Relaxed surfaces of La2Rh2Au (Cmmm)

Miller indices refer to the conventional cell with roughly a = 4.0 Å, b = 14.9 Å, c = 3.9 Å. A slab's termination, or an adsorbate's site, needn't be the most stable one. Unless it was free, the lattice is the bulk crystal's, which may come from another functional.

A (010) slab (2 Au, 4 La and 4 Rh atoms), relaxed in RPBE with the first 8 atoms held:
10
Lattice="5.6618 0 0 0.1477 5.6599 0 0 0 23.238" pbc="T T F"
La 0 0 9.917
La 2.905 2.83 9.917
Rh 2.831 0 10.598
Rh 0.074 2.83 10.598
Rh 4.283 1.415 12.64
Rh 1.526 4.245 12.64
La 1.452 1.415 13.321
La 4.357 4.245 13.321
Au 2.842 0.011 7.904
Au 1.515 4.234 15.334

A (010) slab (2 Au, 4 La and 4 Rh atoms), relaxed in RPBE with the first 5 atoms held:
10
Lattice="5.6618 0 0 0.1477 5.6599 0 0 0 23.238" pbc="T T F"
Au 2.842 0.011 6.654
La 0 0 8.667
La 2.905 2.83 8.667
Rh 2.831 0 9.348
Rh 0.074 2.83 9.348
Rh 4.273 1.405 11.291
Rh 1.572 4.289 11.355
La 1.45 1.431 12.089
La 4.373 4.242 12.089
Au 1.504 4.223 14.067

A (010) slab with CO added as an adsorbate (2 Au, 1 C, 4 La, 1 O and 4 Rh atoms), relaxed in RPBE with the first 5 atoms held:
12
Lattice="5.6618 0 0 0.1477 5.6599 0 0 0 23.238" pbc="T T F"
Au 2.842 0.011 6.654
La 0 0 8.667
La 2.905 2.83 8.667
Rh 2.831 0 9.348
Rh 0.074 2.83 9.348
Rh 1.537 4.255 11.356
Rh 4.208 1.342 11.517
La 1.399 1.408 12.032
La 4.349 4.192 12.032
C 4.253 1.385 13.387
Au 1.448 4.169 14.048
O 4.217 1.351 14.571
